Relaxed point defects in Ba15Lu15ScIr4O45 (P1)

Each is one defect in a periodic cell, named by the atoms that it adds and removes. Nearby atoms may have rearranged, and its site needn't be the most stable one. Unless it was free, the lattice is the bulk crystal's, which may come from another functional.

One interstitial Sc atom (Ba15Ir4Lu15O45Sc2, charge +3), relaxed in r2SCAN:
81
Lattice="-10.217 0.0002 0.0001 3.4058 -5.8982 -8.1671 1.7022 -8.8473 8.1687" pbc="T T T"
Ba 3.151 -6.302 -7.648
Ir -0.007 -5.887 -7.131
Ba -3.385 -5.978 -6.352
O -0.908 -7.248 -5.84
O -0.717 -4.411 -5.837
O -6.115 -4.314 -5.811
O -5.881 -7.401 -5.733
O 1.586 -6.04 -5.73
Lu -1.677 -8.807 -4.589
Lu -6.824 -5.878 -4.437
Lu -5.115 -8.82 -4.171
Lu -0.029 -5.859 -4.167
O -3.348 -2.584 -3.078
O -5.811 -10.479 -3.005
O -0.887 -10.275 -3.012
O -3.295 -8.725 -2.992
O -0.739 -7.487 -3.013
O -5.793 -4.578 -2.965
O -1.14 -4.414 -3.031
O -6.133 -7.393 -2.917
O 1.753 -5.68 -2.941
Ba -3.178 -11.339 -2.567
Ba 1.699 -8.77 -2.359
Ba -3.421 -5.893 -2.348
Ba -8.563 -2.982 -2.309
Lu 3.336 -11.708 -1.505
Lu -1.623 -8.742 -1.467
Lu -1.738 -2.924 -1.514
Lu -6.816 -5.861 -1.434
O -2.8 -13.398 -0.451
O -5.004 -12.041 -0.481
O -2.503 -10.405 -0.293
O -2.613 -4.453 -0.271
O -7.674 -1.533 -0.257
O 2.578 -13.309 -0.223
O 2.547 -10.245 -0.235
O 0.08 -8.773 -0.228
O 2.551 -7.404 -0.204
O -2.589 -7.312 -0.23
O -5.069 -5.89 -0.203
O -7.708 -4.368 -0.174
O -0.002 -2.98 -0.185
O -2.635 -1.472 -0.187
Ba -5.126 -8.723 -0.112
Ba 0.007 -5.848 -0.053
Ba 0.064 -11.775 -0.037
Ba -5.109 -2.982 -0.025
Sc -3.401 -11.839 0.916
Ir 1.706 -8.839 0.993
Ir -3.413 -5.882 1.005
Ir -8.522 -2.936 1.045
Ba -1.723 -8.788 1.834
Ba 3.378 -11.837 1.851
Ba -6.809 -5.874 1.856
Ba -1.821 -3.134 1.879
O -4.096 -10.337 2.239
O -1.795 -12.059 2.267
O 0.781 -10.253 2.265
O -6.86 -8.981 2.296
O 0.893 -7.417 2.325
O -4.271 -7.269 2.289
O -1.756 -5.922 2.321
O -4.222 -4.467 2.333
O 0.831 -4.31 2.351
O -6.888 -2.987 2.358
Lu -5.075 -8.85 3.492
Lu -0.043 -11.795 3.558
Lu 0.037 -5.876 3.565
Lu 1.705 -8.894 3.777
Lu -3.364 -5.921 3.947
Lu -3.44 -11.801 3.955
O -4.694 -10.418 5.028
O -6.743 -8.415 5.083
O -4.036 -7.613 5.094
O -1.572 -5.821 5.112
O 1.039 -10.399 5.179
O 0.861 -7.386 5.21
Ba -1.613 -8.801 5.834
Sc -7.896 -7.79 6.539
Lu -4.983 -8.924 6.608
O -3.335 -8.789 7.924

One interstitial Sc atom (Ba15Ir4Lu15O45Sc2, charge +2, atomic moments summing to 0.8 μB), loosely relaxed in r2SCAN:
81
Lattice="-10.217 0.0002 0.0001 3.4058 -5.8982 -8.1671 1.7022 -8.8473 8.1687" pbc="T T T"
Ba 3.178 -6.337 -7.679
Ir -0.009 -5.893 -7.135
Ba -3.385 -5.961 -6.35
O -0.735 -4.427 -5.852
O -0.898 -7.257 -5.839
O -6.104 -4.308 -5.807
O -5.821 -7.394 -5.712
O 1.576 -5.995 -5.72
Lu -1.667 -8.8 -4.585
Lu -6.827 -5.877 -4.459
Lu -5.113 -8.823 -4.163
Lu -0.025 -5.858 -4.167
O -3.352 -2.613 -3.065
O -5.812 -10.488 -3.002
O -0.847 -10.246 -3.012
O -3.29 -8.651 -2.998
O -0.703 -7.493 -3.015
O -5.793 -4.588 -2.972
O -1.185 -4.46 -3.037
O -6.161 -7.404 -2.925
O 1.753 -5.655 -2.942
Ba -3.153 -11.275 -2.541
Ba 1.702 -8.788 -2.362
Ba -3.438 -5.889 -2.348
Ba -8.55 -2.948 -2.305
Lu 3.326 -11.722 -1.498
Lu -1.616 -8.712 -1.464
Lu -1.73 -2.944 -1.528
Lu -6.821 -5.864 -1.442
O -2.743 -13.33 -0.446
O -5.032 -11.943 -0.417
O -2.492 -10.355 -0.265
O -2.604 -4.456 -0.264
O 2.54 -13.298 -0.221
O 2.525 -10.25 -0.245
O 0.078 -8.75 -0.228
O 2.558 -7.405 -0.204
O -2.588 -7.298 -0.225
O -5.073 -5.886 -0.204
O -7.708 -4.382 -0.17
O 0.011 -3.009 -0.193
O -7.623 -1.552 -0.229
O -2.632 -1.488 -0.196
Ba -5.138 -8.747 -0.083
Ba 0.048 -11.781 -0.04
Ba 0.016 -5.848 -0.038
Ba -5.111 -2.973 -0.03
Sc -3.408 -11.826 0.91
Ir 1.702 -8.84 0.989
Ir -3.419 -5.879 1.009
Ir -8.506 -2.952 1.056
Ba 3.384 -11.854 1.844
Ba -1.725 -8.792 1.841
Ba -6.811 -5.887 1.862
Ba -1.813 -3.124 1.874
O 0.756 -10.256 2.235
O -1.803 -12.047 2.274
O -4.09 -10.326 2.258
O -6.864 -9.001 2.287
O 0.903 -7.415 2.319
O -4.291 -7.264 2.293
O -1.76 -5.926 2.326
O -4.222 -4.462 2.335
O 0.824 -4.316 2.36
O -6.878 -3.02 2.365
Lu -0.044 -11.814 3.547
Lu -5.085 -8.853 3.508
Lu 0.034 -5.893 3.58
Lu 1.692 -8.924 3.787
Lu -3.435 -11.803 3.952
Lu -3.368 -5.916 3.95
O -4.66 -10.42 5.046
O 1.032 -10.516 5.08
O -6.739 -8.499 5.058
O -4.025 -7.615 5.094
O -1.584 -5.786 5.112
O 0.762 -7.435 5.177
Ba -1.619 -8.817 5.838
Sc -7.889 -7.697 6.492
Lu -5.007 -8.91 6.616
O -3.338 -8.805 7.921

One interstitial Ir atom (Ba15Ir5Lu15O45Sc, charge +1), loosely relaxed in r2SCAN:
81
Lattice="-10.217 0.0002 0.0001 3.4058 -5.8982 -8.1671 1.7022 -8.8473 8.1687" pbc="T T T"
Ir -0.026 -5.903 -7.149
Ba -3.395 -5.955 -6.333
O -0.729 -4.435 -5.859
O -5.835 -7.39 -5.762
O -0.896 -7.267 -5.843
O 1.59 -6.019 -5.773
O -6.105 -4.275 -5.791
Lu -1.657 -8.788 -4.586
Lu -6.83 -5.873 -4.517
Lu -5.124 -8.816 -4.187
Lu -0.004 -5.86 -4.18
O -3.339 -2.647 -3.062
O -5.82 -10.492 -3.028
O -0.778 -10.193 -3.013
O -3.291 -8.582 -3.018
O -0.674 -7.48 -3.011
O -6.202 -7.413 -2.966
O 1.77 -5.583 -2.986
O -5.769 -4.603 -2.979
O -1.205 -4.498 -3.05
Ba -3.125 -11.249 -2.649
Ba 1.732 -8.869 -2.345
Ba -3.439 -5.896 -2.345
Ba -8.534 -2.897 -2.313
Lu 3.406 -11.828 -1.515
Lu -1.604 -8.709 -1.468
Lu -6.829 -5.874 -1.476
Lu -1.739 -2.971 -1.537
O -2.723 -13.299 -0.326
O -5.055 -11.892 -0.304
O -2.512 -10.331 -0.287
O -2.608 -4.467 -0.251
O 2.489 -13.304 -0.227
O 2.55 -10.289 -0.248
O 0.087 -8.783 -0.218
O 2.555 -7.414 -0.22
O -2.563 -7.294 -0.216
O -5.077 -5.911 -0.213
O -7.703 -4.395 -0.186
O 0.018 -3.027 -0.218
O -7.605 -1.572 -0.204
O -2.665 -1.499 -0.229
Ba 0.066 -11.776 -0.074
Ba -5.136 -8.772 -0.066
Ba 0.027 -5.853 -0.042
Ba -5.124 -2.967 -0.049
Ba -0.213 -0.378 0.301
Sc -3.403 -11.79 0.93
Ir 1.719 -8.85 1.006
Ir -3.417 -5.888 1.014
Ir -8.51 -2.965 1.045
Ba 3.365 -11.846 1.833
Ba -1.698 -8.798 1.84
Ba -6.81 -5.904 1.839
Ba -1.786 -3.073 1.854
O -1.793 -12.012 2.281
O -4.089 -10.292 2.292
O 0.792 -10.251 2.273
O -6.867 -8.941 2.328
O 0.932 -7.417 2.324
O -4.266 -7.281 2.317
O -1.758 -5.924 2.319
O -4.229 -4.469 2.34
O 0.805 -4.322 2.349
O -6.881 -3.03 2.362
Lu -0.033 -11.825 3.545
Lu -5.097 -8.847 3.551
Lu 0.033 -5.907 3.572
Lu 1.684 -8.932 3.902
Lu -3.419 -11.8 3.965
Lu -3.37 -5.896 3.953
O 1.008 -10.575 5.097
O -4.489 -10.353 5.11
O -4.218 -7.484 5.14
O -1.587 -5.83 5.117
O -6.791 -8.853 5.163
O 0.702 -7.48 5.178
Ba -1.718 -8.844 5.843
Ir -7.785 -7.527 6.488
Lu -5.116 -8.875 6.651
O -3.38 -8.787 7.932

O in place of one Ba atom (Ba14Ir4Lu15O46Sc, charge -2), loosely relaxed in r2SCAN:
80
Lattice="-10.217 0.0002 0.0001 3.4058 -5.8982 -8.1671 1.7022 -8.8473 8.1687" pbc="T T T"
Ir 0.006 -5.882 -7.177
Ba -3.361 -5.92 -6.293
O -5.872 -7.361 -5.896
O -0.872 -7.268 -5.896
O -0.773 -4.434 -5.875
O 1.619 -5.923 -5.833
O -6.021 -4.3 -5.836
Lu -1.674 -8.868 -4.646
Lu -6.827 -5.895 -4.578
Lu -5.08 -8.84 -4.227
Lu -0.015 -5.904 -4.197
O -3.261 -9.276 -3.252
O -0.65 -7.631 -3.127
O -6.203 -7.438 -3.063
O -5.917 -10.426 -3.026
O 1.756 -5.828 -2.988
O -6.042 -4.487 -3.024
O -0.858 -4.33 -3.04
O -3.327 -2.607 -3.041
O -0.884 -10.399 -2.902
Ba -3.441 -11.764 -2.358
Ba -8.532 -3.05 -2.361
Ba 1.695 -8.798 -2.336
Lu -1.743 -8.808 -1.605
Lu 3.4 -11.756 -1.494
O -3.402 -7.46 -1.456
Lu -6.654 -5.919 -1.511
Lu -1.771 -3.043 -1.522
O -2.535 -13.231 -0.252
O -7.736 -4.422 -0.266
O -7.717 -1.502 -0.283
O 2.567 -13.294 -0.239
O -5.079 -11.715 -0.217
O -2.509 -10.3 -0.205
O 2.453 -10.294 -0.229
O 0.007 -8.676 -0.232
O 2.592 -7.416 -0.218
O 0.007 -2.947 -0.249
O -2.555 -1.434 -0.241
Ba 0.004 -11.777 -0.121
O -2.654 -7.238 -0.105
Ba 0.01 -5.843 -0.114
O -2.553 -4.411 -0.121
Ba -5.091 -2.973 -0.112
Ba -0.007 -0.077 -0.091
Ba -5.132 -8.783 -0.022
O -5.143 -5.701 -0.038
Sc -3.376 -11.789 0.962
Ir 1.685 -8.826 1.015
Ir -8.522 -2.927 0.97
Ir -3.44 -5.822 1.06
Ba 3.379 -11.819 1.845
Ba -1.652 -8.841 1.843
Ba -1.692 -2.916 1.839
Ba -6.865 -5.84 1.865
O -6.842 -2.893 2.21
O -1.753 -11.929 2.345
O 0.782 -10.202 2.323
O -6.894 -9.003 2.328
O 0.955 -7.377 2.344
O -4.36 -7.226 2.334
O -1.751 -5.954 2.333
O 0.861 -4.314 2.331
O -4.052 -10.292 2.359
O -4.118 -4.425 2.382
Lu 0.011 -11.782 3.585
Lu -5.099 -8.842 3.562
Lu 0.004 -5.877 3.588
Lu -3.413 -11.806 3.998
Lu 1.725 -8.827 3.983
Lu -3.377 -5.921 3.996
O -4.605 -10.408 5.107
O -6.707 -8.509 5.118
O -3.993 -7.642 5.117
O 0.966 -10.407 5.186
O 0.711 -7.349 5.164
O -1.602 -5.779 5.151
Ba -1.625 -8.828 5.829
Lu -5.095 -8.864 6.641
O -3.345 -8.844 7.899

O in place of one Ba atom (Ba14Ir4Lu15O46Sc, charge -4), loosely relaxed in r2SCAN:
80
Lattice="-10.217 0.0002 0.0001 3.4058 -5.8982 -8.1671 1.7022 -8.8473 8.1687" pbc="T T T"
Ir 0.001 -5.87 -7.132
Ba -3.324 -5.826 -6.22
O -5.986 -7.354 -5.886
O -0.836 -7.289 -5.825
O 1.614 -5.841 -5.791
O -0.808 -4.424 -5.845
O -5.941 -4.318 -5.799
Lu -1.891 -8.985 -4.507
Lu -6.82 -5.884 -4.546
Lu -4.994 -8.88 -4.232
Lu -0.033 -5.914 -4.171
O -0.605 -7.645 -3.089
O -6.174 -7.389 -3.014
O 1.744 -5.786 -2.968
O -6.087 -4.427 -3.01
O -0.881 -4.313 -3.024
O -3.312 -2.577 -3.016
O -6.009 -10.302 -2.901
O -0.981 -10.358 -2.839
O -3.384 -8.507 -2.778
Ba 1.736 -8.791 -2.354
Ba -3.403 -11.726 -2.3
Ba -8.536 -2.999 -2.322
Lu -1.672 -8.648 -1.485
Lu -6.709 -5.85 -1.498
Lu -1.778 -3.029 -1.485
Lu 3.401 -11.727 -1.445
Ba -4.94 -8.581 -0.485
O 2.532 -7.433 -0.305
O -7.754 -1.45 -0.257
O 2.528 -13.262 -0.201
O -2.461 -13.193 -0.158
O -5.094 -11.761 -0.151
O 2.463 -10.279 -0.178
O -2.535 -10.233 -0.162
O 0.072 -8.774 -0.186
O -5.016 -5.841 -0.209
O -7.664 -4.337 -0.216
O 0.001 -2.996 -0.236
O -2.523 -1.398 -0.206
Ba -0.008 -11.689 -0.108
O -2.469 -7.268 -0.082
O -2.565 -4.392 -0.102
Ba 0.001 -5.811 0.017
Ba -0.002 -0.044 -0.01
Ba -5.13 -2.965 0.061
Sc -3.375 -11.733 0.993
Ir 1.71 -8.81 1.043
Ir -8.551 -2.864 1.011
Ir -3.381 -5.847 1.067
Ba -6.738 -6.088 1.796
Ba 3.407 -11.736 1.871
Ba -1.698 -8.756 1.893
Ba -1.768 -2.892 1.901
O -6.867 -2.503 2.208
O 0.696 -4.226 2.317
O -1.737 -11.804 2.382
O -4.114 -10.332 2.43
O 0.85 -10.178 2.373
O -6.886 -8.933 2.401
O 0.914 -7.358 2.373
O -4.226 -7.277 2.374
O -1.759 -5.895 2.418
O -4.167 -4.396 2.371
Lu 0.03 -11.737 3.614
Lu -5.089 -8.824 3.594
Lu 0.037 -5.799 3.636
O -6.905 -4.659 3.722
Lu -3.402 -11.773 4.035
Lu 1.722 -8.777 4.029
Lu -3.415 -5.866 4.023
O -4.553 -10.355 5.163
O 0.971 -10.373 5.222
O -6.715 -8.529 5.187
O -4.032 -7.573 5.174
O 0.702 -7.3 5.202
O -1.633 -5.758 5.196
Ba -1.65 -8.8 5.871
Lu -5.093 -8.828 6.696
O -3.337 -8.887 7.935

O in place of one Ba atom (Ba14Ir4Lu15O46Sc, charge -3, atomic moments summing to 1 μB), loosely relaxed in r2SCAN:
80
Lattice="-10.217 0.0002 0.0001 3.4058 -5.8982 -8.1671 1.7022 -8.8473 8.1687" pbc="T T T"
Ir -0.011 -5.877 -7.128
Ba -3.342 -5.816 -6.218
O -5.985 -7.362 -5.882
O -0.863 -7.286 -5.827
O 1.605 -5.853 -5.791
O -0.815 -4.432 -5.842
O -5.949 -4.314 -5.795
Lu -1.887 -8.985 -4.512
Lu -6.826 -5.877 -4.542
Lu -5.002 -8.873 -4.199
Lu -0.032 -5.913 -4.16
O -0.603 -7.647 -3.092
O -6.178 -7.384 -3.01
O 1.75 -5.784 -2.956
O -6.076 -4.428 -3.001
O -0.877 -4.313 -3.011
O -3.307 -2.591 -3.003
O -6.017 -10.307 -2.908
O -0.98 -10.349 -2.85
O -3.378 -8.47 -2.79
Ba 1.728 -8.793 -2.355
Ba -3.403 -11.727 -2.317
Ba -8.525 -3.001 -2.336
Lu 3.39 -11.733 -1.451
Lu -1.681 -8.653 -1.488
Lu -6.695 -5.851 -1.497
Lu -1.766 -3.019 -1.482
Ba -4.949 -8.626 -0.463
O 2.546 -7.43 -0.297
O 2.528 -13.274 -0.196
O -2.479 -13.201 -0.158
O -5.098 -11.76 -0.158
O 2.466 -10.278 -0.181
O -2.533 -10.24 -0.169
O 0.072 -8.77 -0.185
O -4.995 -5.85 -0.173
O -7.666 -4.338 -0.212
O 0.014 -2.992 -0.21
O -7.776 -1.463 -0.25
O -2.542 -1.413 -0.197
Ba -0.002 -11.7 -0.086
O -2.467 -7.269 -0.065
O -2.553 -4.405 -0.08
Ba 0.031 -5.846 -0.017
Ba -5.127 -2.939 0.045
Ba -0.021 -0.011 -0.012
Sc -3.379 -11.73 0.997
Ir 1.712 -8.81 1.042
Ir -8.559 -2.868 1.008
Ir -3.364 -5.837 1.056
Ba -6.753 -6.071 1.826
Ba 3.4 -11.737 1.875
Ba -1.68 -8.785 1.898
Ba -1.769 -2.855 1.916
O -6.901 -2.537 2.179
O -4.213 -7.257 2.34
O -4.153 -4.39 2.349
O 0.736 -4.224 2.294
O -1.737 -11.811 2.386
O -4.102 -10.32 2.429
O 0.856 -10.18 2.372
O -6.88 -8.924 2.391
O 0.917 -7.359 2.366
O -1.758 -5.875 2.378
Lu 0.033 -11.741 3.616
Lu -5.086 -8.817 3.589
Lu 0.045 -5.803 3.625
O -6.905 -4.635 3.729
Lu -3.398 -11.771 4.038
Lu 1.722 -8.782 4.028
Lu -3.423 -5.854 4.025
O 0.973 -10.378 5.235
O -4.55 -10.349 5.163
O -6.714 -8.537 5.186
O -4.042 -7.566 5.167
O 0.7 -7.301 5.194
O -1.63 -5.759 5.168
Ba -1.652 -8.804 5.87
Lu -5.099 -8.832 6.697
O -3.346 -8.89 7.941

O in place of one Lu atom (Ba15Ir4Lu14O46Sc, charge -3), loosely relaxed in r2SCAN:
80
Lattice="-10.217 0.0002 0.0001 3.4058 -5.8982 -8.1671 1.7022 -8.8473 8.1687" pbc="T T T"
Ba -6.806 -5.948 -7.77
Ir -0.068 -5.927 -7.231
Ba -3.434 -5.966 -6.321
O 1.509 -6.09 -5.965
O -1.001 -7.235 -5.892
O -0.723 -4.453 -5.901
O -5.849 -7.492 -5.827
Lu -1.692 -8.884 -4.673
Lu 0.07 -5.939 -4.277
Lu -5.115 -8.788 -4.189
O 2.069 -5.277 -3.477
O -0.496 -7.755 -3.217
O -1.219 -10.466 -3.099
O -3.253 -8.535 -3.098
O -1.197 -4.54 -3.123
O -3.268 -2.513 -3.117
O -5.758 -10.54 -3.039
O -5.996 -7.601 -2.657
O -5.513 -4.352 -2.578
Ba -3.434 -11.786 -2.352
Ba -3.426 -5.918 -2.367
Ba 1.824 -8.794 -2.33
O 1.287 -5.87 -2.305
Ba -8.515 -2.945 -2.284
Lu -6.742 -5.853 -1.678
Lu -1.628 -8.834 -1.578
Lu 3.405 -11.819 -1.49
Lu -1.695 -2.949 -1.548
O -2.637 -13.269 -0.258
O 2.554 -13.337 -0.252
O -2.43 -10.358 -0.284
O 0.097 -8.767 -0.291
O -2.547 -7.346 -0.299
O -2.525 -4.479 -0.285
O -2.642 -1.496 -0.287
O -5.092 -11.675 -0.222
O 2.48 -10.337 -0.242
Ba -5.148 -8.755 -0.173
O -7.574 -7.434 -0.182
O -5.052 -5.918 -0.214
O -7.603 -4.42 -0.234
Ba -5.122 -3.02 -0.164
O 0.015 -2.951 -0.22
O -7.668 -1.524 -0.228
Ba 0.034 -11.832 -0.026
Ba 0.065 -5.862 0.034
Sc -3.391 -11.767 0.982
Ir 1.724 -8.867 1.002
Ir -3.365 -5.9 0.976
Ir -8.502 -2.99 1.017
Ba -1.662 -8.781 1.786
Ba -6.792 -5.899 1.793
Ba 3.428 -11.939 1.919
Ba -1.675 -2.886 1.862
O -4.372 -12.959 2.333
O -1.738 -12.064 2.319
O 0.759 -10.224 2.291
O -6.862 -9.057 2.306
O 1.011 -7.387 2.331
O -4.299 -7.226 2.296
O -1.738 -5.996 2.321
O -4.083 -4.437 2.272
O 0.835 -4.353 2.327
O -6.882 -3.095 2.3
O -3.871 -10.184 2.363
Lu 0.004 -11.826 3.536
Lu -5.077 -8.838 3.512
Lu 0.019 -5.899 3.587
Lu -3.399 -5.9 3.943
Lu -3.432 -11.846 3.996
Lu 1.719 -8.866 3.95
O -4.674 -10.409 5.049
O 1.146 -10.59 5.09
O -6.724 -8.437 5.051
O -4.02 -7.61 5.089
O 0.545 -7.46 5.102
O -1.625 -5.604 5.121
Ba -1.706 -8.835 5.815
Lu -5.169 -8.852 6.617
O -3.439 -8.79 7.83

O in place of one Lu atom (Ba15Ir4Lu14O46Sc, charge -5), loosely relaxed in r2SCAN:
80
Lattice="-10.217 0.0002 0.0001 3.4058 -5.8982 -8.1671 1.7022 -8.8473 8.1687" pbc="T T T"
Ir -0.081 -5.908 -7.108
Ba -3.435 -5.877 -6.269
O -5.797 -7.418 -5.772
O -0.945 -7.279 -5.797
O 1.612 -5.998 -5.831
O -6.023 -4.361 -5.815
O -0.885 -4.449 -5.769
Lu -6.825 -5.95 -4.598
Lu -1.7 -8.853 -4.531
Lu 0.014 -5.894 -4.191
Lu -5.094 -8.844 -4.139
O -3.397 -2.906 -3.079
O 1.76 -11.425 -3.048
O -5.777 -10.505 -2.975
O -1.204 -10.411 -2.984
O -3.32 -8.472 -3.009
O -0.617 -7.594 -3.007
O -6.304 -7.505 -3.001
O 1.808 -5.695 -3.007
O -5.736 -4.731 -3.044
O -0.908 -4.515 -2.923
Ba -3.458 -11.86 -2.342
Ba 1.672 -8.841 -2.302
Ba -3.239 -5.526 -2.24
Ba -8.768 -3.017 -2.202
Lu 3.318 -11.848 -1.497
Lu -1.757 -8.798 -1.466
Lu -6.787 -5.907 -1.496
Ba -0.255 -0.319 -0.396
O 2.43 -13.389 -0.302
O -5.097 -11.791 -0.31
O -2.509 -13.214 -0.233
O -2.653 -10.304 -0.226
O 2.453 -10.317 -0.206
O -0.016 -8.843 -0.227
O 2.597 -7.46 -0.242
O -2.6 -7.316 -0.195
O -5.071 -5.887 -0.196
O -7.687 -4.462 -0.159
O -7.669 -1.533 -0.161
Ba -0.111 -5.704 -0.088
O -2.585 -4.526 -0.052
O -2.729 -1.477 -0.102
Ba -5.189 -8.854 0.019
Ba -5.007 -2.967 -0.012
O 0.059 -2.943 -0.036
Ba -0.012 -11.782 0.216
Sc -3.432 -11.831 0.961
Ir 1.632 -8.811 1.023
Ir -3.446 -5.943 1.093
Ir -8.475 -2.976 1.092
Ba -1.734 -2.951 1.742
Ba 3.421 -12.018 1.808
Ba -1.786 -8.823 1.897
Ba -6.835 -5.925 1.868
O -1.824 -11.872 2.323
O -4.239 -10.356 2.335
O 0.463 -10.04 2.299
O -6.888 -8.689 2.262
O 0.928 -7.32 2.279
O -4.348 -7.333 2.432
O -1.808 -6.034 2.392
O -4.184 -4.481 2.403
O 0.837 -4.334 2.393
O -6.826 -3.097 2.405
Lu -5.21 -8.921 3.628
Lu -0.004 -5.905 3.599
O 2.457 -11.065 3.772
Lu 0.188 -11.728 3.925
Lu 1.706 -8.985 3.933
Lu -3.442 -11.848 3.97
Lu -3.448 -5.937 4.034
O 0.597 -7.371 5.123
O -4.478 -10.408 5.191
O -6.777 -8.575 5.24
O -4.106 -7.615 5.171
O 0.649 -10.138 5.414
Ba -1.7 -9.194 5.871
Lu -5.119 -8.902 6.703
O -3.429 -8.905 8.015

O in place of one Lu atom (Ba15Ir4Lu14O46Sc, charge -4, atomic moments summing to 0.9 μB), loosely relaxed in r2SCAN:
80
Lattice="-10.217 0.0002 0.0001 3.4058 -5.8982 -8.1671 1.7022 -8.8473 8.1687" pbc="T T T"
Ba -6.723 -5.969 -7.803
Ir -0.008 -5.96 -7.174
Ba -3.413 -5.949 -6.242
O 1.527 -6.166 -5.989
O -5.807 -7.532 -5.877
O -0.833 -7.367 -5.947
O -0.758 -4.517 -5.88
Lu -1.726 -8.851 -4.682
Lu -5.124 -8.842 -4.192
Lu 0.137 -5.851 -4.093
O 1.941 -4.528 -3.801
O -1.462 -7.244 -3.267
O -0.55 -10.019 -3.119
O -3.308 -9.249 -3.078
O -3.28 -2.653 -3.071
O -6.07 -10.401 -3.014
O -1.018 -4.37 -2.984
O -5.893 -7.428 -2.796
O -5.571 -4.311 -2.632
O 1.154 -6.676 -2.457
Ba -3.432 -11.837 -2.373
Ba 1.871 -8.995 -2.277
Ba -3.53 -5.889 -2.319
Ba -8.643 -2.65 -2.291
Lu -7.131 -5.716 -2.224
Lu -1.633 -8.78 -1.617
Lu -1.73 -2.955 -1.487
Lu 3.438 -11.86 -1.433
O -7.753 -4.48 -0.448
O -5.012 -11.731 -0.259
O -2.379 -10.372 -0.329
O -2.568 -7.364 -0.274
O 2.635 -13.4 -0.198
O -2.552 -13.261 -0.225
O 2.519 -10.397 -0.156
O 0.075 -8.83 -0.241
Ba -5.182 -8.691 -0.215
O -7.555 -7.531 -0.171
O -5.032 -5.93 -0.171
O -2.588 -4.464 -0.238
Ba -5.204 -3.136 -0.223
O -0.015 -2.925 -0.178
O -7.591 -1.499 -0.167
O -2.68 -1.474 -0.234
Ba 0.099 -5.925 -0.146
Ba 0.066 -11.757 0.021
Sc -3.341 -11.76 0.955
Ir 1.726 -8.895 1.032
Ir -3.375 -5.916 1.012
Ir -8.493 -3.007 0.974
Ba -6.822 -5.898 1.638
Ba -1.685 -8.791 1.776
Ba -1.698 -2.977 1.889
Ba 3.557 -12.059 2.052
O -4.158 -13.098 2.264
O -1.681 -11.903 2.331
O -4.033 -10.262 2.336
O -6.859 -8.944 2.338
O 0.917 -7.439 2.319
O -4.194 -7.292 2.337
O -4.215 -4.523 2.29
O 0.898 -4.393 2.318
O -6.877 -3.009 2.254
O 0.831 -10.258 2.358
O -1.734 -5.889 2.376
Lu 0.037 -11.809 3.6
Lu -5.075 -8.819 3.552
Lu 0.043 -5.926 3.593
Lu -3.413 -11.835 3.98
Lu 1.731 -8.843 3.953
Lu -3.362 -5.871 3.963
O -4.29 -10.207 5.134
O -6.707 -8.778 5.143
O 0.892 -10.369 5.192
O -4.334 -7.344 5.173
O 0.912 -7.283 5.152
O -1.599 -6.096 5.171
Ba -1.673 -8.857 5.801
Lu -5.076 -8.815 6.68
O -3.325 -8.729 7.918

O in place of one Sc atom (Ba15Ir4Lu15O46, charge -3), loosely relaxed in r2SCAN:
80
Lattice="-10.217 0.0002 0.0001 3.4058 -5.8982 -8.1671 1.7022 -8.8473 8.1687" pbc="T T T"
Ir -0.019 -5.924 -7.13
Ba -3.26 -6.176 -6.162
O -5.802 -7.361 -5.8
O -0.858 -7.329 -5.845
O 1.599 -6.093 -5.795
O -0.787 -4.478 -5.779
O -6.469 -4.172 -5.595
Lu -1.665 -8.89 -4.589
Lu -6.853 -5.902 -4.528
Lu -5.115 -8.829 -4.19
Lu 0.034 -5.902 -4.182
O -1.182 -10.409 -3.069
O -3.301 -8.454 -3.104
O -0.565 -7.616 -3.098
O -5.849 -10.478 -3.05
O -6.24 -7.48 -2.978
O 1.789 -5.643 -2.976
O -5.7 -4.697 -3.009
O -0.97 -4.465 -2.922
O -3.335 -2.841 -2.86
Ba -3.548 -11.625 -2.354
Ba 1.723 -8.825 -2.304
Ba -3.404 -5.782 -2.333
Ba -8.523 -2.961 -2.34
Lu 3.207 -11.816 -1.51
Lu -1.685 -8.751 -1.518
Lu -6.769 -5.915 -1.485
Lu -1.656 -2.917 -1.436
O -2.657 -13.231 -0.761
O -5.264 -11.77 -0.397
O -2.576 -10.238 -0.398
O -2.593 -7.289 -0.268
O 2.481 -13.358 -0.234
O 2.417 -10.277 -0.237
O 0.029 -8.751 -0.22
O 2.521 -7.377 -0.211
O -5.042 -5.797 -0.229
O -2.477 -4.473 -0.194
O -7.689 -4.384 -0.238
O 0.083 -2.893 -0.191
O -7.598 -1.537 -0.21
O -2.638 -1.486 -0.174
Ba -5.027 -3.023 -0.123
Ba 0.014 -5.901 0.003
Ba -4.937 -14.393 0.124
Ba -0.398 -11.821 0.143
Ba -5.004 -9.102 0.057
O -2.569 -13.248 0.696
Ir 1.693 -8.815 1.027
Ir -3.39 -5.882 1.008
Ir -8.485 -2.943 1.021
Ba 3.346 -11.748 1.802
Ba -1.783 -8.961 1.819
Ba -6.789 -5.927 1.834
Ba -1.661 -2.911 1.872
O -6.888 -8.9 2.314
O 1.038 -7.314 2.345
O -4.375 -7.188 2.317
O -1.763 -6.043 2.299
O -4.088 -4.416 2.31
O 0.799 -4.293 2.313
O -6.843 -3.11 2.325
O 0.882 -10.199 2.397
O -4.096 -10.13 2.404
O -1.645 -11.591 2.56
Lu -5.125 -8.786 3.577
Lu -0.027 -5.864 3.564
Lu -3.451 -11.773 3.726
Lu 0.057 -11.78 3.68
Lu 1.701 -8.798 3.99
Lu -3.417 -5.901 3.957
O -1.656 -5.446 5.02
O -4.592 -10.48 5.1
O -6.732 -8.578 5.136
O -3.904 -7.674 5.092
O 0.423 -7.432 5.079
O 0.991 -10.435 5.212
Ba -1.654 -8.97 5.832
Lu -5.007 -8.994 6.6
O -3.372 -8.856 7.96
